Relaxed structures: amorphous Ge21S61Te18

A learned potential made each cell by melting and quenching, and DFT then relaxed it at 0 K.

A cell of the glass, with its volume free (Ge21S61Te18), relaxed in r2SCAN+rVV10:
100
Lattice="14.1337 0 0 0 14.1337 0 0 0 14.1337" pbc="T T T"
Ge 7.411 0.901 0.221
Ge 6.447 4.129 0.2
S 8.961 13.473 0.596
S 9.03 7.399 0.691
S 13.881 11.121 0.755
S 1.953 0.584 1.048
S 11.245 4.386 1.011
S 3.618 7.02 0.993
S 12.403 0.455 1.22
Te 14.05 7.422 1.187
S 6.42 11.15 1.207
S 2.908 10.474 1.755
S 6.212 0.613 2.101
Ge 13.268 12.767 2.144
Ge 7.457 12.878 2.131
S 6.629 4.834 2.281
Ge 4.882 10.701 2.767
Te 4.256 5.035 2.945
Ge 11.909 5.283 2.939
S 12 7.456 2.922
S 13.922 4.185 3.196
Te 1.472 13.567 3.277
S 11.756 11.832 3.502
S 5.695 8.755 3.553
S 9.183 1.606 3.735
Te 1.273 5.94 3.762
S 8.292 12.158 4.046
S 0.672 10.068 4.215
S 11.033 2.445 4.258
S 4.727 12.145 4.418
S 10.578 4.423 4.605
S 4.397 3.233 4.704
Ge 9.446 13.835 4.916
S 11.63 13.212 5.013
Te 0.405 1.722 5.084
Te 4.092 8.275 5.276
S 7.211 5.678 5.66
Te 1.123 11.766 5.778
Te 14.071 8.408 6.022
Ge 5.635 4.181 6.225
S 10.423 7.332 6.173
S 1.455 5.251 6.258
Te 3.813 10.748 6.492
S 14.114 4.01 6.613
S 9.31 10.634 6.639
S 0.17 0.347 7.098
S 8.871 14.131 7.065
S 6.805 2.511 7.205
S 12.786 10.129 7.17
Te 11.858 5.63 7.347
Ge 10.79 9.144 7.41
Ge 6.704 6.44 7.71
S 4.688 5.455 7.838
S 11.671 2.157 8.017
S 3.176 1.753 8.111
S 6.856 8.633 8.064
Ge 9.624 12.287 8.082
S 13.391 7.119 8.286
Te 2.285 8.928 8.272
Ge 5.338 1.889 8.72
S 11.658 12.56 9
Te 13.81 1.643 9.166
S 8.171 5.809 9.283
S 1.899 12.607 9.3
S 5.516 13.859 9.32
S 10.458 3.052 9.387
S 10.448 8.748 9.582
Ge 3.329 0.108 9.662
Ge 8.337 8.016 9.65
S 8.515 11.929 10.007
S 3.708 9.617 10.192
Te 1.744 4.623 10.262
Te 8.836 1.55 10.442
Te 13.191 5.215 10.374
S 5.603 3.241 10.505
Ge 10.487 12.484 10.916
Ge 2.334 11.149 11.023
S 0.295 10.23 11.417
S 2.502 6.571 11.451
S 2.953 0.961 11.7
S 7.647 8.692 11.663
Te 12.387 2.882 11.787
S 10.265 0.354 11.921
Ge 4.961 1.843 12.129
S 9.85 5.642 12.069
S 13.964 13.721 12.175
S 6.429 0.186 12.473
S 11.203 11.141 12.541
S 6.211 5.77 12.835
Ge 8.131 6.863 12.849
Ge 13.381 11.667 12.77
S 3.409 11.938 12.765
S 0.143 2.885 13.32
S 12.548 7.475 13.422
Te 2.006 5.939 13.802
Te 3.625 9.647 13.758
S 8.289 2.907 13.983
S 4.546 2.964 14.022
Ge 10.785 6.256 14.024
Ge 0.067 0.799 14.072

A cell of the glass, with its volume free (Ge21S61Te18), relaxed in r2SCAN+rVV10:
100
Lattice="14.403 0 0 0 14.403 0 0 0 14.403" pbc="T T T"
Ge 10.774 4.587 0.118
Te 6.014 14.234 0.142
S 0.908 4.664 0.341
Te 10.867 9.77 0.416
Te 6.364 6.616 0.835
S 11.936 2.805 0.867
Ge 3.594 0.42 0.971
S 4.454 3.519 1.029
S 9.911 11.879 1.036
Te 5.845 11.723 1.242
Te 14.238 13.183 1.489
Te 2.493 12.559 1.653
Te 2.492 8.559 1.909
S 9.702 5.017 2.027
S 3.713 2.195 2.402
S 9.106 0.823 2.521
Ge 0.513 4.354 2.519
Ge 11.525 3.902 2.777
S 13.067 5.52 3.03
S 0.252 2.216 3.123
S 7.311 11.642 3.145
S 4.44 8.923 3.295
Te 5.53 6.805 3.47
S 0.669 8.27 3.631
S 6.885 3.483 3.778
S 2.223 5.157 3.751
S 13.97 9.987 3.757
Ge 7.506 1.328 4.021
S 5.576 0.254 4.153
Ge 10.343 0.904 4.401
S 10.245 10.738 4.544
S 11.37 2.891 4.717
S 11.981 13.823 4.658
Te 11.219 8.54 4.789
Ge 6.142 12.606 4.772
S 0.821 12.873 4.979
Ge 1.05 2.443 5.205
S 5.691 3.713 5.426
S 9.279 7.249 5.383
S 4.249 11.624 5.429
S 2.791 1.106 5.614
S 1.52 4.602 5.607
Ge 0.112 10.923 5.768
S 8.669 0.919 5.867
Ge 11.217 12.145 6.005
Te 0.892 7.546 6.508
S 6.856 4.973 6.616
Ge 1.198 14.308 6.642
S 7.3 12.329 6.668
S 14.115 1.594 6.775
S 6.38 8.848 6.824
S 1.7 9.805 6.838
S 12.348 5.438 7.132
Ge 5.628 10.919 7.073
S 12.826 11.141 7.177
S 9.42 6.934 7.414
S 10.363 5.134 7.612
Te 4.481 7.618 7.665
S 10.052 13.06 7.68
S 4.758 0.4 8.243
Te 11.735 0.197 8.508
S 1.546 13.111 8.483
S 4.177 3.929 8.7
Ge 6.402 4.218 8.696
S 7.7 2.382 8.837
S 0.881 6.732 8.845
S 4.525 11.117 8.989
Ge 13.127 6.278 9.071
Ge 3.068 14.309 9.598
Ge 6.266 0.997 9.771
S 12.12 8.147 9.832
S 7.072 5.758 10.119
S 1.954 1.719 10.256
Te 5.144 7.333 10.294
S 7.389 13.558 10.319
S 9.542 10.889 10.486
S 10.387 7.384 10.64
Ge 5.626 12.213 10.592
Ge 3.723 3.01 10.684
S 12.878 4.746 10.682
S 11.424 11.563 10.928
Te 11.19 13.965 11.11
S 2.85 9.349 11.227
S 3.788 13.231 11.435
S 5.465 1.999 11.605
Ge 11.283 5.757 11.866
S 6.292 10.708 12.101
S 3.115 4.55 12.174
Te 1.878 7.645 12.444
Te 0.832 11.424 12.442
Ge 8.503 10.913 12.488
S 9.724 4.292 12.582
Te 14.082 9.084 13.411
S 13.819 13.04 13.487
S 9.358 12.711 13.625
S 2.233 1.266 13.772
S 8.781 9.109 13.79
S 12.051 6.338 13.897
Te 4.562 8.093 13.899
Ge 2.671 3.417 14.069

A cell of the glass, with its volume free (Ge21S61Te18), relaxed in r2SCAN+rVV10:
100
Lattice="14.2871 0 0 0 14.2871 0 0 0 14.2871" pbc="T T T"
S 7.5 1.244 0.3
S 13.573 10.128 0.277
Ge 4.595 11.465 0.31
S 9.12 4.758 0.4
Te 11.021 9.869 0.417
Te 4.589 3.599 0.6
Te 2.281 5.027 0.808
Te 13.254 6.641 0.752
S 2.544 10.695 0.769
S 8.357 9.474 0.935
S 11.077 7.43 0.964
S 1.131 0.217 1.064
S 10.559 13.563 1.181
Ge 2.995 8.6 1.47
Ge 8.977 0.672 1.903
S 5.827 11.905 2.1
S 5.082 8.307 2.222
Te 6.061 4.59 2.676
S 9.63 2.533 2.966
S 1.461 8.035 3.029
Te 8.284 7.157 3.124
Te 2.532 0.596 3.211
Ge 5.384 10.177 3.426
S 7.95 13.974 3.605
S 12.124 0.025 4.032
S 2.114 4.781 4.11
S 9.924 8.628 4.12
Te 8.957 10.815 4.141
Te 1.033 2.614 4.239
S 12.872 10.543 4.205
Ge 8.225 1.734 4.539
S 3.53 10.594 4.615
Te 5.8 2.691 4.758
S 8.614 5.497 4.852
Ge 2.596 8.589 4.852
S 6.845 10.276 5.111
Ge 12.785 12.525 5.242
S 12.656 7.129 5.482
S 4.227 7.208 5.657
Ge 13.434 9.183 5.918
Ge 11.294 0.572 6.066
S 0.548 12.812 6.068
Te 3.539 14.113 6.238
Te 3.341 5.028 6.26
S 7.243 5.763 6.383
S 9.376 1.643 6.48
S 1.271 9.046 6.573
S 5.619 0.667 6.795
S 11.25 12.773 6.835
S 12.919 1.74 7.116
S 10.9 4.61 7.26
Ge 11.593 6.731 7.42
Ge 0.131 0.127 7.573
S 2.078 1.221 7.749
S 1.487 5.691 7.8
S 9.807 8.033 7.817
S 12.579 10.063 7.766
S 7.702 11.717 8.059
Ge 8.412 6.336 8.203
S 9.692 4.622 8.932
Te 5.428 4.819 8.964
S 12.942 6.693 9.189
S 9.397 11.567 9.204
S 6.222 11.087 9.272
S 1.823 4.505 9.394
Ge 13.443 8.844 9.439
S 13.845 13.181 9.352
S 6.781 6.854 9.64
S 7.378 0.272 9.696
S 10.716 0.825 9.746
S 3.925 14.106 9.839
S 1.348 8.472 9.966
Ge 9.274 13.541 10.306
S 13.75 2.346 10.504
Ge 12.745 0.343 10.632
Te 2.803 12.016 10.598
Te 3.509 5.514 10.826
Te 5.815 13.076 10.837
S 12.476 9.941 11.086
Te 8.638 8.889 11.212
S 1.65 9.506 11.701
S 7.551 3.729 11.89
S 9.738 6.906 11.98
S 1.357 12.804 12.337
S 2.688 1.946 12.39
S 9.131 12.92 12.431
Te 0.514 2.928 12.594
S 12.677 13.605 12.618
S 13.572 6.885 12.65
Ge 13.852 9.119 12.665
Ge 8.113 5.682 12.907
S 5.477 10.26 12.91
S 10.735 2.149 13.157
S 6.298 6.843 13.433
Ge 7.246 8.916 13.44
Ge 10.679 14.237 13.355
Ge 2.425 0.04 13.599
Ge 8.678 2.871 13.618
S 4.543 13.632 13.901
S 2.686 7.188 14.048

A cell of the glass, with its volume free (Ge21S61Te18), relaxed in r2SCAN+rVV10:
100
Lattice="14.3207 0 0 0 14.3207 0 0 0 14.3207" pbc="T T T"
S 3.2 1.167 0.168
Te 5.577 0.752 0.452
S 9.466 5.698 0.831
S 4.047 7.407 0.85
S 8.035 8.91 0.782
Ge 11.581 6.474 0.951
Te 10.961 2.019 1.235
Te 11.97 12.747 1.161
Ge 2.132 6.38 1.331
S 7.758 12.615 1.274
S 13.057 4.838 1.502
S 2.416 4.236 1.865
Te 1.528 11.102 1.969
Ge 8.236 10.644 2.14
Te 8.312 7.067 2.384
Te 6.491 3.971 2.637
Te 3.869 12.307 2.587
S 11.191 0.175 2.705
S 11.973 7.789 2.713
S 10.362 10.805 2.866
Ge 13.59 6.293 3.134
S 1.264 7.35 3.112
Te 5.802 1.362 3.329
S 8.559 3.97 3.874
S 6.995 10.114 3.933
Te 3.036 0.002 4.399
Ge 10.112 11.365 5.026
Te 6.453 12.189 4.968
S 13.487 5.218 5.099
S 2.56 9.668 5.166
S 1.056 12.998 5.319
S 11.433 2.526 5.508
S 12.137 12.19 5.51
S 8.724 13.036 5.465
S 13.075 1.327 5.906
Ge 7.803 4.198 5.974
S 5.607 4.465 6.131
S 5.539 8.171 6.205
S 11.72 8.79 6.192
S 9.772 9.466 6.207
S 2.497 6.121 6.41
Ge 1.83 11.318 6.502
Ge 3.36 8.176 6.63
Te 0.143 6.673 6.702
S 8.46 6.162 6.858
Ge 12.539 10.683 7.113
S 8.177 2.362 7.222
Ge 6.262 6.313 7.229
S 5.294 0.907 7.34
Te 2.864 1.232 7.543
Ge 10.368 2.375 7.481
S 13.991 2.097 7.562
S 3.625 12.045 7.655
S 0.278 10.378 7.87
S 10.832 0.432 8.466
S 11.052 4.125 8.719
S 2.872 8.531 8.783
S 11.151 11.017 8.838
Te 3.337 3.475 9.037
S 5.738 0.371 9.227
Ge 12.911 0.897 9.169
Ge 3.714 10.55 9.275
S 5.708 6.337 9.378
S 14.054 13.349 9.556
S 11.064 7.379 9.941
S 5.754 10.368 10.186
Te 7.535 5.151 10.386
Ge 12.466 11.964 10.355
Te 5.311 2.348 10.646
Ge 11.056 3.17 10.743
S 14.064 6.053 10.739
Te 8.875 7.583 10.915
S 12.972 2.079 11.047
S 2.536 11.351 11
S 9.27 12.349 11.049
S 9.203 1.914 11.12
S 13.599 10.278 11.417
S 3.096 6.347 11.485
Ge 12.06 6.444 11.681
S 11.066 13.067 11.736
S 2.686 9.567 12.023
Ge 4.958 9.627 12.158
S 10.997 4.628 12.431
Ge 1.179 5.67 12.382
S 8.614 10.926 12.369
S 6.598 14.001 12.437
S 6.081 7.683 12.48
S 1.31 3.486 12.786
S 8.561 2.577 12.962
Ge 4.465 6.358 13.241
S 13.631 10.819 13.35
S 11.936 7.782 13.465
Ge 7.054 12.166 13.479
S 5.041 4.211 13.59
S 5.235 10.932 13.924
Te 1.136 12.494 13.898
S 0.712 7.017 14.063
Ge 3.027 3.364 14.211
Te 13.666 0.294 14.307
S 8.995 1.12 14.297

A cell of the glass, with its volume free (Ge21S61Te18), relaxed in r2SCAN+rVV10:
100
Lattice="14.2426 0 0 0 14.2426 0 0 0 14.2426" pbc="T T T"
S 7.704 0.221 0.336
S 1.205 0.56 0.282
Te 13.055 1.084 0.456
Te 10.174 3.518 0.924
S 5.826 9.113 1.034
Ge 12.863 12.835 1.014
Te 1.963 6.3 1.124
S 8.807 6.925 1.071
S 11.996 7.176 1.061
S 1.026 4.098 1.172
S 2.414 9.961 1.281
S 10.904 10.145 1.361
S 10.772 12.203 1.57
Te 9.593 0.97 1.735
S 4.206 2.418 2.282
Ge 1.391 14.102 2.388
S 5.698 10.574 2.479
S 0 12.396 2.735
S 0.584 7.329 2.833
Ge 2.164 3.162 2.859
Te 9.274 5.296 2.915
S 3.371 13.225 2.894
Ge 3.701 9.721 3.096
S 6.563 0.015 3.635
Ge 4.443 0.749 3.754
S 0.88 1.55 3.773
S 4.146 7.643 3.806
S 8.131 8.26 4.293
Te 11.966 9.985 4.445
Te 11.717 1.819 4.544
S 2.734 4.598 4.465
Ge 1.053 6.06 4.596
Te 9.272 10.342 4.746
S 13.434 4.869 4.846
S 2.489 10.417 4.807
Te 11.227 13.386 4.764
Te 6.685 5.082 5.285
S 9.757 3.031 5.419
Ge 3.141 8.439 5.641
S 3.873 1.425 5.802
Te 7.283 14.234 5.914
Ge 8.349 6.931 6.079
S 10.541 6.537 6.211
S 1.511 7.186 6.484
S 13.119 10.007 6.625
S 5.764 12.552 6.686
Te 14.208 3.648 6.78
Ge 10.484 4.456 7.057
S 4.628 9.124 7.145
Te 0.486 14.192 7.149
S 5.194 5.298 7.228
S 2.242 12.559 7.232
S 11.012 13.253 7.218
Ge 4.027 13.889 7.18
Ge 11.901 11.321 7.931
S 7.742 7.873 8.003
Ge 5.575 7.306 8.057
S 12.379 4.251 8.225
S 10.274 9.88 8.481
S 8.884 4.411 8.629
S 4.523 0.625 9.122
S 2.002 9.088 9.207
S 8.916 11.11 9.375
Ge 13.928 13.704 9.57
Te 10.444 0.984 9.688
S 3.082 4.038 9.668
S 1.489 2.751 9.845
S 12.899 11.745 9.886
S 5.072 10.869 10.033
Te 9.663 6.13 10.093
S 5.034 7.153 10.204
S 12.764 1.255 10.289
Ge 2.716 0.918 10.394
Te 0.04 8.646 10.486
Ge 3.86 9.042 10.521
S 6.337 3.852 10.778
Te 0.404 5.862 10.809
S 1.461 13.415 10.922
S 6.973 13.485 11.139
S 11.134 4.516 11.288
Ge 4.28 3.585 11.552
Ge 9.438 10.906 11.563
S 9.438 1.727 11.761
S 10.984 9.316 11.842
Ge 6.096 11.575 11.897
S 12.663 5.479 12.174
S 3.692 1.567 12.293
S 10.352 12.709 12.479
S 3.188 8.596 12.6
Ge 8.595 14.062 12.586
S 7.659 10.221 12.745
Te 7.436 4.072 12.941
S 4.108 4.684 13.548
S 13.506 11.649 13.454
S 4.579 12.061 13.462
S 5.846 5.771 13.622
Ge 12.106 9.952 13.69
S 13.311 8.1 14.05
S 10.361 6.495 14.107
Ge 4.099 9.976 14.075

A cell of the glass, with its volume free (Ge21S61Te18), relaxed in r2SCAN+rVV10:
100
Lattice="14.4925 0 0 0 14.4925 0 0 0 14.4925" pbc="T T T"
Ge 5.825 13.464 0.161
Ge 5.949 2.532 0.367
Ge 8.98 4.076 0.539
S 7.495 5.662 1.012
Te 2.368 12.843 1.032
S 7.897 13.531 1.018
S 0.467 3.666 1.226
Te 2.446 9.184 1.247
S 14.096 0.123 1.287
S 4.633 11.993 1.34
S 12.825 6.431 1.418
Te 12.001 13.302 1.371
Ge 8.736 7.42 1.607
S 2.098 2.469 1.713
S 7.378 9.13 1.927
S 9.85 2.971 2.269
S 11.636 9.833 2.385
S 5.956 2.823 2.587
Te 1.559 7.016 2.638
Ge 11.8 7.696 2.954
Ge 7.995 2.561 3.442
S 9.811 6.843 3.471
S 11.789 13.041 3.736
Ge 1.966 2.365 3.951
S 8.083 0.455 4.248
S 3.444 0.654 4.193
Ge 12.318 10.902 4.236
S 0.049 10.639 4.375
S 14.364 1.952 4.588
Te 13.663 4.314 4.559
S 2.405 13.472 4.702
S 2.878 4.2 4.86
S 12.837 7.255 4.895
S 2.034 7.688 4.916
Te 4.264 10.262 5.155
S 8.015 3.867 5.258
Ge 0.072 8.652 5.373
S 5.877 11.963 5.377
S 9.837 3.118 5.864
Ge 9.169 0.991 6.104
S 11.215 10.219 6.073
S 10.904 14.182 6.581
S 2.574 13.216 6.741
Ge 1.958 4.438 6.882
S 14.21 4.682 6.871
Te 4.973 13.459 7.157
S 14.439 8.773 7.563
S 2.839 6.307 7.731
Te 4.176 9.396 7.818
Ge 12.658 10.138 7.833
Te 0.085 0.903 7.868
S 13.307 12.285 7.925
S 8.031 0.665 8.018
S 5.981 4.842 8.359
S 9.13 5.31 8.36
Te 12.473 2.611 8.496
S 2.705 3.022 8.455
Ge 10.043 14.322 8.64
Ge 3.872 4.842 9.061
Te 10.492 7.353 9.12
Te 5.285 11.479 9.265
S 9.728 12.315 9.523
S 9.037 3.798 9.751
S 11.886 9.498 9.755
Te 6.733 7.762 9.858
S 8.764 8.99 9.923
S 11.343 1.076 9.973
Ge 14.104 12.426 9.991
S 0.586 14.479 10.028
Ge 6.946 4.304 10.309
S 1.295 10.951 10.278
S 0.459 5.115 10.747
Te 12.547 5.435 10.722
S 5.741 2.566 11.081
S 5.426 9.329 11.052
S 3.639 5.591 11.154
Ge 10.683 12.59 11.521
S 7.122 6.123 11.652
S 12.809 12.047 11.801
S 2.41 2.259 12.141
Ge 4.135 3.665 12.172
Ge 0.723 3.712 12.448
S 12.644 7.232 12.373
S 9.904 0.003 12.466
Te 1.258 10.201 12.554
S 6.417 12.924 12.552
S 13.349 2.531 12.786
S 9.662 11.213 12.984
S 2.14 12.452 13.2
Te 14.239 0.372 13.4
Ge 8.479 13.056 13.404
S 10.603 4.497 13.573
S 7.891 2.54 13.799
Ge 11.468 6.486 14.115
Te 6.507 9.232 14.117
S 4.696 4.275 14.231
S 1.089 4.997 14.313
S 9.99 8.104 14.387
S 4.593 0.823 14.457
Te 4.389 7.615 14.471
